Relaxed structures from a DFT study of a Si dangling bond (backed by one Ge, one O and one Si) near the interface of SiO2 on Si0.5Ge0.5(001) strained to Si

They can include metastable forms and reference structures, such as a clean host or a free molecule. Learned potentials proposed many of the starting structures, and made any amorphous part.

A periodic cell (Ge44H5O69Si89, charge -1), relaxed in r2SCAN:
207
Lattice="10.8886 0 0 0 10.8886 0 0.5626 0.159 30.5215" pbc="T T T"
O 2.88 8.112 0.169
O 8.386 2.651 0.277
Si 1.696 7.054 0.634
Si 4.303 4.097 0.672
Si 7.621 7.401 0.739
Si 3.948 9.275 0.68
Si 7.298 1.518 0.785
Si 9.315 9.205 0.817
Si 9.485 3.747 0.852
Si 0.767 0.521 1.022
Si 2.808 5.394 1.94
Ge 5.696 8.217 1.946
Ge 5.696 2.76 2.04
Si 8.346 5.488 1.988
Si 2.796 10.827 2.028
Ge 0.228 2.597 2.081
Ge 0.191 8.204 2.055
Si 8.347 10.846 2.164
Ge 4.252 6.775 3.329
Ge 4.218 1.333 3.365
Si 1.537 4.055 3.42
Si 7.023 4.144 3.449
Ge 9.732 6.747 3.467
Si 1.562 9.499 3.507
Si 6.924 9.557 3.502
Ge 9.676 1.344 3.556
Si 2.91 2.737 4.798
Ge 5.578 5.411 4.836
Si 2.922 8.135 4.821
Si 8.334 8.177 4.811
Si 8.33 2.775 4.872
Ge 0.189 5.36 4.89
Ge 0.159 10.809 4.911
Ge 5.554 10.88 4.892
Ge 1.566 1.356 6.236
Si 4.215 4.06 6.246
Ge 6.997 6.804 6.232
Ge 6.988 1.379 6.26
Si 9.672 4.057 6.292
Ge 1.592 6.774 6.255
Si 4.194 9.496 6.261
Si 9.643 9.482 6.276
Si 8.319 5.402 7.645
Si 2.859 10.84 7.649
Ge 0.177 2.717 7.679
Ge 5.609 2.756 7.67
Si 2.892 5.385 7.671
Ge 0.177 8.163 7.651
Ge 5.61 8.191 7.657
Si 8.316 10.851 7.655
Ge 4.198 1.35 9.03
Ge 9.67 6.767 9.044
Ge 9.654 1.331 9.084
Si 1.562 4.053 9.075
Si 7.002 4.082 9.077
Ge 4.225 6.789 9.075
Si 1.531 9.514 9.066
Si 6.976 9.535 9.068
Si 8.323 8.163 10.414
Si 2.903 2.727 10.468
Si 8.324 2.741 10.486
Ge 5.62 5.402 10.491
Ge 11.049 5.371 10.461
Si 2.875 8.192 10.466
Ge 11.043 10.828 10.494
Ge 5.569 10.878 10.456
Si 9.614 9.472 11.837
Ge 1.578 1.341 11.873
Ge 6.928 1.39 11.885
Si 4.236 4.059 11.884
Si 9.68 4.057 11.895
Ge 1.556 6.764 11.856
Ge 7.025 6.803 11.881
Si 4.187 9.56 11.868
Ge 10.975 8.101 13.22
Ge 5.603 8.234 13.211
Si 8.231 10.795 13.187
Ge 11.086 2.718 13.276
Si 2.923 5.4 13.269
Si 8.357 5.404 13.299
Si 2.882 10.873 13.338
Ge 5.577 2.781 13.386
Ge 9.614 1.241 14.511
Ge 4.281 6.841 14.633
Si 1.47 9.428 14.564
Si 1.605 4.064 14.669
Si 6.925 9.53 14.684
Ge 4.186 1.385 14.837
Si 7.033 4.137 14.753
Ge 9.656 6.769 14.771
Si 10.947 10.711 15.862
Si 8.386 2.648 15.977
Si 2.81 8.153 15.975
Ge 11.141 5.375 16.105
Ge 5.829 5.7 16.129
Si 8.279 8.227 16.088
Si 3.037 2.983 16.232
Ge 5.628 10.875 16.193
O 1.098 0.88 16.563
Si 10.091 3.598 17.256
Si 7.33 1.154 17.431
Si 4.247 4.591 17.367
Si 1.843 6.566 17.405
Si 3.981 9.588 17.364
Si 9.453 9.745 17.372
Si 0.816 1.989 17.711
O 2.311 2.637 17.725
Ge 6.957 7.175 17.782
O 3.084 5.622 17.926
O 8.426 10.917 17.928
H 3.069 10.537 18.065
O 5.034 3.962 18.65
H 9.671 3.978 18.617
O 6.832 1.999 18.739
O 1.127 7.192 18.73
O 10.013 8.948 18.698
Si 5.345 8.54 18.888
O 11.217 1.172 19.023
Si 6.347 3.397 19.395
O 7.567 4.473 19.436
Si 10.651 7.655 19.449
O 9.608 6.402 19.48
Si 8.022 6.029 19.665
O 5.933 9.846 19.721
O 4.778 7.516 20.049
Si 10.926 1.228 20.608
O 5.882 3.1 20.898
O 11.051 8.129 20.942
O 9.336 1.182 20.973
O 0.679 2.603 21.128
Si 5.634 10.414 21.213
O 0.702 10.775 21.243
O 4.645 0.797 21.278
O 7.748 6.339 21.252
O 3.27 2.978 21.453
Si 4.719 2.352 21.727
Si 4.569 7.677 21.653
O 1.616 4.968 21.829
O 7.035 10.903 21.82
Si 10.927 9.439 21.881
Si 1.796 3.352 22.014
O 3.04 7.282 21.992
O 4.926 9.213 22.048
Si 8.589 0.261 22.094
O 9.344 9.717 22.117
O 5.529 6.699 22.499
Si 7.027 6.132 22.698
Si 2.317 6.07 22.784
O 6.981 4.57 23.147
O 5.172 2.558 23.268
O 0.766 9.167 23.284
O 8.712 0.979 23.525
O 1.54 2.837 23.519
O 3.451 5.264 23.61
O 1.253 6.653 23.837
O 7.734 6.985 23.88
Si 6.179 3.523 24.103
H 1.976 3.248 24.273
Si 0.665 8.034 24.429
O 10.03 7.768 24.819
O 7.171 2.567 24.935
Si 8.062 1.218 24.979
O 5.323 4.391 25.167
Si 3.894 5.135 25.153
Si 8.581 7.246 25.241
O 7.16 10.811 25.401
O 1.492 8.52 25.7
O 2.729 4.207 25.794
O 4.013 6.586 25.833
O 9.299 1.476 25.973
O 8.691 5.847 26.057
O 7.954 8.406 26.187
O 5.437 8.81 26.224
H 2.895 10.558 26.242
Si 6.86 9.58 26.429
O 0.716 2.735 26.607
Si 2.182 9.427 26.847
Si 4.533 7.655 26.942
Si 10.123 2.269 27.108
Si 1.995 3.587 27.1
O 9.323 3.634 27.474
Si 8.936 5.21 27.531
O 3.255 8.425 27.575
O 3.047 2.614 27.833
O 1.025 9.978 27.822
O 6.882 10.23 27.913
O 5.224 4.116 27.979
O 1.596 4.828 28.044
O 5.372 6.804 28.041
O 10.15 6.054 28.23
O 10.301 1.202 28.305
O 5.3 1.454 28.378
O 7.554 5.336 28.353
Si 4.453 2.812 28.599
Si 5.97 5.412 28.637
Si 11.19 10.887 28.953
Si 6.14 0.234 29.05
Si 0.569 5.545 29.069
O 1.401 6.709 29.826
O 10.213 9.898 29.799
O 1.45 0.686 29.863
H 7.786 7.272 29.86
O 5.132 10.157 29.862
O 7.266 0.9 29.993
O 10.904 4.44 30.089
O 4.181 3.153 30.162
O 5.698 5.326 30.234

A periodic cell (Ge44H5O69Si89, net moment 1 μB), relaxed in r2SCAN:
207
Lattice="10.8886 0 0 0 10.8886 0 0.5626 0.159 30.5215" pbc="T T T"
O 2.871 8.105 0.15
O 8.38 2.64 0.254
Si 1.683 7.052 0.614
Si 3.96 9.246 0.646
Si 4.291 4.102 0.657
Si 7.599 7.388 0.735
Si 7.277 1.52 0.762
Si 9.461 3.755 0.809
Si 9.265 9.183 0.809
Si 1.018 0.767 1.043
Si 2.796 5.397 1.926
Ge 5.682 8.198 1.942
Ge 5.694 2.774 2.023
Si 8.348 5.489 1.972
Ge 0.189 8.215 2.034
Ge 0.149 2.647 2.142
Si 2.869 10.775 2.075
Si 8.3 10.843 2.155
Ge 4.241 6.758 3.328
Ge 4.243 1.359 3.382
Si 1.552 4.067 3.43
Si 7.023 4.146 3.439
Ge 9.729 6.76 3.451
Si 1.544 9.491 3.517
Si 6.905 9.54 3.501
Ge 9.649 1.298 3.572
Si 2.906 2.735 4.809
Ge 5.58 5.407 4.836
Si 2.919 8.127 4.816
Si 8.325 8.172 4.81
Si 8.322 2.771 4.863
Ge 0.181 5.369 4.883
Ge 0.161 10.803 4.933
Ge 5.554 10.874 4.897
Ge 1.563 1.361 6.246
Si 4.217 4.061 6.249
Ge 6.99 6.803 6.234
Ge 6.985 1.38 6.262
Si 9.665 4.054 6.283
Ge 1.589 6.774 6.255
Si 4.184 9.492 6.26
Si 9.634 9.472 6.281
Si 8.314 5.399 7.643
Ge 0.17 2.724 7.681
Ge 5.605 2.753 7.674
Si 2.892 5.386 7.672
Ge 0.17 8.156 7.655
Ge 5.604 8.191 7.659
Si 2.856 10.838 7.651
Si 8.312 10.85 7.657
Ge 4.196 1.345 9.034
Ge 9.666 6.758 9.047
Ge 9.651 1.331 9.084
Si 1.56 4.056 9.076
Si 6.999 4.081 9.078
Ge 4.222 6.789 9.078
Si 1.527 9.512 9.066
Si 6.971 9.534 9.07
Si 8.319 8.159 10.413
Si 2.901 2.726 10.467
Si 8.321 2.74 10.486
Ge 5.619 5.402 10.492
Ge 11.048 5.369 10.466
Si 2.871 8.192 10.467
Ge 11.04 10.827 10.495
Ge 5.568 10.877 10.461
Si 9.611 9.469 11.835
Ge 1.576 1.341 11.873
Ge 6.926 1.391 11.887
Si 4.234 4.057 11.884
Si 9.678 4.054 11.897
Ge 1.554 6.765 11.859
Ge 7.023 6.803 11.883
Si 4.185 9.558 11.87
Ge 10.972 8.101 13.222
Ge 5.6 8.232 13.213
Si 8.23 10.793 13.185
Ge 11.084 2.715 13.278
Si 2.922 5.399 13.27
Si 8.356 5.403 13.3
Si 2.88 10.873 13.338
Ge 5.575 2.781 13.387
Ge 9.613 1.236 14.511
Ge 4.281 6.837 14.635
Si 1.47 9.427 14.565
Si 1.605 4.063 14.669
Si 6.926 9.529 14.684
Ge 4.186 1.383 14.837
Si 7.033 4.137 14.755
Ge 9.656 6.766 14.773
Si 10.947 10.709 15.864
Si 8.387 2.646 15.976
Si 2.812 8.152 15.976
Ge 11.14 5.373 16.106
Ge 5.829 5.699 16.131
Si 8.28 8.226 16.089
Si 3.036 2.981 16.232
Ge 5.628 10.875 16.192
O 1.098 0.884 16.556
Si 10.092 3.595 17.258
Si 7.33 1.153 17.432
Si 4.248 4.588 17.369
Si 1.844 6.565 17.406
Si 3.981 9.59 17.364
Si 9.455 9.743 17.376
Si 0.817 1.985 17.713
O 2.312 2.635 17.722
Ge 6.957 7.176 17.782
O 3.083 5.62 17.922
O 8.426 10.915 17.924
H 3.065 10.541 18.054
O 5.035 3.959 18.65
H 9.666 3.979 18.615
O 6.833 1.999 18.737
O 1.129 7.193 18.727
O 10.014 8.947 18.7
Si 5.346 8.546 18.891
O 11.221 1.162 19.022
Si 6.348 3.396 19.396
O 7.568 4.473 19.432
O 9.612 6.401 19.476
Si 10.654 7.655 19.452
Si 8.027 6.027 19.662
O 5.937 9.848 19.724
O 4.774 7.518 20.046
Si 10.933 1.223 20.609
O 5.885 3.101 20.9
O 11.056 8.126 20.945
O 9.343 1.175 20.975
O 0.685 2.602 21.12
O 7.75 6.343 21.247
Si 5.641 10.413 21.22
O 0.711 10.772 21.248
O 4.652 0.797 21.286
O 3.275 2.983 21.461
Si 4.569 7.675 21.65
Si 4.723 2.353 21.73
O 1.607 4.968 21.848
O 7.043 10.899 21.83
Si 10.936 9.435 21.886
Si 1.796 3.349 22.014
O 3.041 7.279 21.994
O 4.931 9.208 22.05
Si 8.598 0.256 22.097
O 9.354 9.713 22.126
O 5.527 6.69 22.491
Si 7.026 6.13 22.688
Si 2.325 6.067 22.791
O 6.994 4.569 23.14
O 5.182 2.56 23.272
O 0.776 9.159 23.29
O 8.73 0.975 23.53
O 1.536 2.823 23.517
O 3.466 5.251 23.601
O 1.295 6.658 23.877
O 7.722 6.985 23.878
Si 6.194 3.524 24.098
H 1.991 3.224 24.265
Si 0.667 8.034 24.439
O 10.03 7.743 24.803
O 7.189 2.571 24.935
Si 8.067 1.215 24.975
Si 3.912 5.128 25.14
O 5.346 4.397 25.168
Si 8.577 7.242 25.228
O 7.155 10.812 25.39
O 1.436 8.546 25.742
O 2.756 4.191 25.79
O 4.01 6.581 25.826
O 9.289 1.451 26.001
O 8.678 5.847 26.058
O 7.962 8.408 26.18
O 5.44 8.805 26.207
H 2.889 10.565 26.242
Si 6.861 9.576 26.407
O 0.711 2.743 26.582
Si 4.535 7.652 26.923
Si 2.185 9.436 26.859
Si 10.127 2.273 27.1
Si 1.992 3.59 27.078
O 9.323 3.633 27.476
Si 8.922 5.205 27.524
O 3.263 8.426 27.566
O 3.016 2.612 27.852
O 1.085 10.004 27.899
O 6.875 10.226 27.898
O 5.203 4.115 27.979
O 1.585 4.839 28.013
O 5.371 6.805 28.032
O 10.127 6.049 28.247
O 10.346 1.236 28.325
O 5.28 1.452 28.37
O 7.545 5.323 28.359
Si 4.434 2.811 28.592
Si 5.958 5.411 28.622
Si 6.13 0.232 29.023
Si 0.562 5.538 29.047
Si 11.204 10.916 28.983
O 1.385 6.703 29.817
H 7.816 7.304 29.836
O 10.223 9.95 29.841
O 5.121 10.156 29.845
O 1.439 0.715 29.942
O 7.251 0.893 29.978
O 10.931 4.413 30.075
O 4.168 3.143 30.164
O 5.684 5.331 30.225

A periodic cell (Ge44H5O69Si89, charge +1), relaxed in r2SCAN:
207
Lattice="10.8886 0 0 0 10.8886 0 0.5626 0.159 30.5215" pbc="T T T"
O 2.857 8.104 0.137
O 8.386 2.628 0.24
Si 1.667 7.047 0.59
Si 3.966 9.224 0.619
Si 7.262 1.521 0.733
Si 4.265 4.089 0.661
Si 7.565 7.362 0.704
Si 9.45 3.762 0.773
Si 9.211 9.148 0.762
Si 1.315 1.089 0.994
Si 2.779 5.401 1.919
Si 8.341 5.488 1.945
Ge 5.672 8.18 1.929
Ge 5.694 2.773 2.01
Ge 0.16 8.214 1.991
Si 2.922 10.766 2.088
Si 8.267 10.819 2.112
Ge 0.13 2.706 2.175
Ge 4.237 6.749 3.317
Ge 4.262 1.378 3.404
Si 7.024 4.148 3.417
Ge 9.717 6.763 3.429
Ge 9.647 1.231 3.543
Si 1.565 4.093 3.46
Si 1.496 9.5 3.487
Si 6.893 9.527 3.487
Si 2.908 2.74 4.823
Si 8.344 2.771 4.818
Ge 5.586 5.407 4.827
Si 2.92 8.147 4.776
Si 8.318 8.168 4.798
Ge 0.171 5.393 4.883
Ge 0.165 10.8 4.949
Ge 5.565 10.868 4.897
Ge 7.008 1.383 6.239
Si 4.227 4.067 6.249
Ge 1.591 6.8 6.238
Ge 6.988 6.804 6.23
Si 4.178 9.495 6.248
Ge 1.564 1.368 6.254
Si 9.666 4.051 6.268
Si 9.624 9.462 6.279
Si 8.312 5.394 7.633
Si 2.858 10.838 7.65
Ge 0.166 2.731 7.68
Ge 5.621 2.754 7.661
Si 2.895 5.402 7.657
Ge 0.17 8.159 7.655
Ge 5.597 8.191 7.651
Si 8.315 10.852 7.651
Ge 4.208 1.344 9.023
Ge 9.668 6.751 9.04
Ge 9.651 1.332 9.082
Si 1.563 4.068 9.064
Si 7.003 4.082 9.075
Ge 4.222 6.792 9.077
Si 1.527 9.515 9.066
Si 6.968 9.537 9.06
Si 8.319 8.159 10.401
Si 2.909 2.733 10.451
Si 8.323 2.741 10.486
Ge 5.62 5.404 10.488
Ge 11.053 5.372 10.465
Si 2.871 8.194 10.467
Ge 11.043 10.831 10.495
Ge 5.572 10.878 10.459
Si 9.611 9.467 11.829
Ge 1.583 1.348 11.864
Ge 6.928 1.393 11.887
Si 4.236 4.059 11.88
Si 9.682 4.055 11.895
Ge 1.556 6.769 11.86
Ge 7.026 6.807 11.878
Si 4.188 9.559 11.868
Ge 10.973 8.105 13.222
Ge 5.605 8.235 13.212
Si 8.233 10.793 13.181
Ge 11.091 2.719 13.274
Si 2.926 5.402 13.267
Si 8.36 5.407 13.296
Si 2.885 10.879 13.332
Ge 5.577 2.785 13.386
Ge 9.62 1.237 14.505
Ge 4.288 6.838 14.635
Si 1.475 9.433 14.561
Si 1.61 4.066 14.668
Si 6.931 9.531 14.684
Ge 4.189 1.386 14.836
Si 7.037 4.142 14.753
Ge 9.658 6.768 14.775
Si 10.952 10.713 15.865
Si 8.395 2.649 15.969
Si 2.819 8.157 15.971
Ge 11.145 5.375 16.105
Ge 5.835 5.703 16.134
Si 8.283 8.229 16.092
Si 3.04 2.984 16.234
Ge 5.633 10.878 16.19
O 1.098 0.89 16.558
Si 10.095 3.596 17.257
Si 7.336 1.159 17.429
Si 4.253 4.591 17.373
Si 1.849 6.571 17.404
Si 3.986 9.596 17.364
Si 9.46 9.746 17.379
Si 0.82 1.987 17.722
O 2.315 2.639 17.721
Ge 6.959 7.183 17.788
O 3.088 5.626 17.916
O 8.431 10.921 17.919
H 3.065 10.551 18.041
H 9.658 3.988 18.608
O 6.839 2.009 18.73
O 5.04 3.967 18.653
O 1.135 7.202 18.722
O 10.02 8.954 18.703
Si 5.347 8.556 18.899
O 11.231 1.164 19.032
Si 6.354 3.401 19.399
O 7.572 4.48 19.437
O 9.62 6.407 19.473
Si 10.662 7.661 19.454
Si 8.037 6.032 19.665
O 5.938 9.857 19.735
O 4.768 7.527 20.047
Si 10.942 1.223 20.62
O 5.892 3.098 20.901
O 11.068 8.128 20.948
O 9.352 1.174 20.986
O 0.692 2.606 21.128
O 7.765 6.352 21.25
Si 5.646 10.415 21.235
O 4.657 0.798 21.308
O 0.719 10.773 21.264
O 3.284 2.997 21.472
Si 4.73 2.358 21.739
Si 4.573 7.674 21.654
O 7.05 10.901 21.847
O 1.598 4.968 21.892
Si 10.945 9.433 21.895
Si 1.802 3.348 22.028
O 3.049 7.271 22.01
Si 8.609 0.252 22.106
O 4.942 9.204 22.062
O 9.361 9.707 22.133
O 5.532 6.678 22.483
Si 7.033 6.13 22.684
Si 2.34 6.066 22.82
O 7.016 4.569 23.14
O 5.194 2.569 23.282
O 0.776 9.15 23.305
O 8.753 0.963 23.546
O 1.551 2.797 23.524
O 3.484 5.232 23.612
O 1.351 6.672 23.94
O 7.711 6.987 23.885
Si 6.218 3.526 24.099
H 2.041 3.17 24.263
Si 0.67 8.037 24.464
O 10.037 7.702 24.805
O 7.211 2.571 24.94
Si 8.069 1.202 24.978
Si 3.933 5.106 25.146
O 5.38 4.402 25.181
Si 8.574 7.235 25.228
O 7.139 10.806 25.375
O 2.802 4.137 25.801
O 3.996 6.556 25.844
O 1.374 8.595 25.793
O 9.269 1.407 26.047
O 8.652 5.843 26.073
O 7.973 8.412 26.18
O 5.443 8.78 26.196
H 2.897 10.575 26.247
Si 6.856 9.567 26.387
O 0.694 2.738 26.551
Si 4.531 7.64 26.918
Si 2.195 9.454 26.878
Si 10.124 2.265 27.099
Si 1.97 3.582 27.06
O 9.32 3.622 27.483
Si 8.892 5.188 27.527
O 3.269 8.427 27.564
O 2.938 2.6 27.913
O 6.856 10.228 27.879
O 5.136 4.107 27.994
O 1.547 4.856 27.957
O 5.362 6.799 28.042
O 1.172 10.051 27.991
O 10.078 6.036 28.283
O 10.399 1.267 28.359
O 5.23 1.445 28.368
O 7.509 5.271 28.362
Si 4.382 2.798 28.601
Si 5.926 5.393 28.619
Si 6.111 0.233 28.995
Si 0.545 5.53 29.023
Si 11.171 10.902 29.018
O 1.373 6.69 29.799
H 7.785 7.29 29.804
O 10.149 9.914 29.789
O 5.111 10.156 29.831
O 7.23 0.91 29.946
O 10.966 4.381 30.061
O 1.295 0.628 30.164
O 4.12 3.107 30.192
O 5.652 5.309 30.224

A periodic cell (Ge44H5O69Si89, charge -1), relaxed in r2SCAN:
207
Lattice="10.8886 0 0 0 10.8886 0 0.5626 0.159 30.5215" pbc="T T T"
O 2.879 8.149 0.156
Si 1.514 1.327 0.335
O 8.395 2.66 0.286
Si 4.393 4.169 0.649
Si 1.699 7.086 0.608
Si 3.925 9.332 0.674
Si 7.296 1.538 0.786
Si 7.518 7.334 0.79
Si 9.144 9.101 0.76
Si 9.496 3.75 0.876
Si 2.807 5.405 1.9
Si 2.736 0.033 1.952
Ge 0.261 2.549 2.049
Si 8.334 5.47 2.019
Ge 0.148 8.24 1.978
Ge 5.632 8.228 1.961
Ge 5.711 2.791 2.052
Si 8.301 10.821 2.137
Ge 4.195 1.356 3.333
Ge 4.218 6.769 3.326
Si 1.525 4.056 3.378
Ge 9.724 6.789 3.438
Si 1.521 9.563 3.426
Ge 9.693 1.3 3.502
Si 7.021 4.146 3.478
Si 6.895 9.551 3.495
Si 8.351 2.749 4.83
Si 2.899 2.758 4.775
Ge 0.187 5.384 4.845
Ge 5.562 5.424 4.841
Si 2.877 8.174 4.75
Si 8.319 8.19 4.803
Ge 0.151 10.809 4.911
Ge 5.534 10.902 4.862
Ge 1.558 1.376 6.214
Ge 6.984 1.389 6.232
Si 4.197 4.071 6.237
Si 9.671 4.062 6.249
Ge 1.582 6.802 6.218
Ge 6.983 6.818 6.225
Si 4.164 9.511 6.216
Si 9.627 9.49 6.269
Ge 5.6 2.765 7.649
Si 2.877 5.407 7.647
Si 8.31 5.4 7.619
Ge 0.161 8.165 7.636
Ge 5.584 8.211 7.631
Si 2.846 10.852 7.625
Si 8.297 10.862 7.641
Ge 0.17 2.738 7.657
Ge 4.19 1.356 9.012
Ge 9.657 6.765 9.028
Si 1.518 9.525 9.046
Ge 9.643 1.347 9.062
Si 1.553 4.071 9.057
Si 6.991 4.09 9.058
Ge 4.211 6.804 9.057
Si 6.956 9.545 9.052
Si 2.895 2.738 10.449
Si 8.307 8.166 10.395
Ge 5.558 10.889 10.447
Si 8.314 2.752 10.471
Ge 5.61 5.416 10.472
Ge 11.039 5.38 10.453
Si 2.862 8.206 10.45
Ge 11.031 10.841 10.476
Ge 1.546 6.778 11.845
Si 9.601 9.48 11.817
Ge 1.568 1.354 11.858
Ge 6.92 1.401 11.874
Si 4.227 4.071 11.868
Si 9.668 4.066 11.884
Ge 7.013 6.813 11.87
Si 4.175 9.57 11.857
Ge 10.964 8.115 13.21
Ge 5.591 8.245 13.202
Si 8.224 10.803 13.176
Ge 11.075 2.727 13.266
Si 2.915 5.411 13.256
Si 8.346 5.414 13.289
Si 2.869 10.885 13.326
Ge 5.567 2.793 13.374
Ge 9.608 1.247 14.506
Ge 4.271 6.851 14.627
Si 1.461 9.441 14.559
Si 1.596 4.076 14.657
Si 7.024 4.147 14.746
Si 6.918 9.539 14.676
Ge 4.177 1.395 14.826
Ge 9.647 6.779 14.762
Si 10.937 10.719 15.863
Si 8.377 2.657 15.97
Si 2.804 8.165 15.972
Ge 11.133 5.386 16.097
Ge 5.82 5.71 16.125
Si 8.27 8.234 16.085
Si 3.026 2.994 16.221
Ge 5.621 10.887 16.184
O 1.086 0.882 16.578
Si 10.084 3.607 17.248
Si 7.321 1.164 17.428
Si 4.238 4.6 17.361
Si 1.834 6.577 17.402
Si 3.98 9.599 17.363
Si 9.443 9.751 17.372
Si 0.808 2 17.718
O 2.303 2.651 17.715
Ge 6.95 7.182 17.782
O 3.074 5.631 17.919
O 8.418 10.927 17.924
H 3.067 10.549 18.06
O 5.023 3.968 18.643
H 9.661 3.995 18.607
O 6.82 2.006 18.738
O 1.119 7.202 18.727
O 10.005 8.959 18.7
Si 5.345 8.554 18.892
O 11.223 1.2 19.045
Si 6.335 3.405 19.392
O 7.558 4.478 19.426
O 9.604 6.415 19.485
Si 10.647 7.669 19.454
Si 8.02 6.031 19.667
O 5.945 9.853 19.73
O 4.769 7.531 20.05
Si 10.936 1.243 20.631
O 5.868 3.118 20.897
O 11.054 8.144 20.946
O 9.347 1.192 20.998
O 0.688 2.616 21.161
Si 5.649 10.421 21.223
O 4.657 0.803 21.279
O 7.75 6.324 21.257
O 0.713 10.785 21.258
O 3.272 2.986 21.507
Si 4.727 2.355 21.743
Si 4.573 7.683 21.656
O 7.049 10.909 21.838
O 1.605 4.984 21.888
Si 10.941 9.447 21.899
O 3.045 7.29 22.005
Si 8.603 0.269 22.12
Si 1.795 3.366 22.059
O 4.941 9.216 22.055
O 9.36 9.726 22.142
O 5.531 6.693 22.488
Si 7.024 6.119 22.7
Si 2.334 6.088 22.823
O 6.981 4.561 23.162
O 5.211 2.529 23.278
O 0.789 9.172 23.299
O 8.736 0.984 23.552
O 1.53 2.846 23.561
O 3.479 5.264 23.615
O 1.325 6.693 23.92
O 7.723 6.974 23.883
Si 6.197 3.506 24.124
H 1.95 3.272 24.318
Si 0.671 8.065 24.47
O 10.025 7.763 24.783
Si 8.097 1.217 25.015
O 7.202 2.567 24.965
O 5.318 4.359 25.18
Si 3.905 5.133 25.162
Si 8.589 7.225 25.232
O 7.202 10.804 25.425
O 2.706 4.242 25.8
O 4.045 6.589 25.831
O 1.4 8.599 25.785
O 9.334 1.457 26.019
O 8.73 5.815 26.027
O 7.956 8.371 26.192
O 5.441 8.839 26.219
Si 6.884 9.566 26.44
H 2.822 10.601 26.386
O 0.773 2.683 26.678
Si 4.554 7.669 26.933
Si 2.146 9.432 26.959
Si 2.048 3.571 27.125
Si 10.169 2.233 27.165
O 9.376 3.617 27.498
Si 9.001 5.2 27.509
O 3.262 8.405 27.577
O 3.18 2.638 27.779
O 5.341 4.157 27.943
O 6.92 10.197 27.932
O 5.433 6.839 28.017
O 1.06 9.929 28.045
O 1.653 4.773 28.114
O 10.234 6.052 28.159
O 5.396 1.466 28.312
O 10.339 1.165 28.37
O 7.64 5.383 28.354
Si 4.581 2.841 28.553
Si 6.052 5.46 28.619
Si 6.175 0.238 29.038
Si 0.604 5.547 29.068
Si 11.014 10.75 29.094
O 9.894 9.727 29.692
O 1.431 6.733 29.791
H 7.778 7.273 29.879
O 5.138 10.193 29.855
O 7.283 0.914 29.991
O 4.391 3.201 30.116
O 10.868 4.513 30.116
O 5.778 5.411 30.221
O 0.941 0.307 30.395
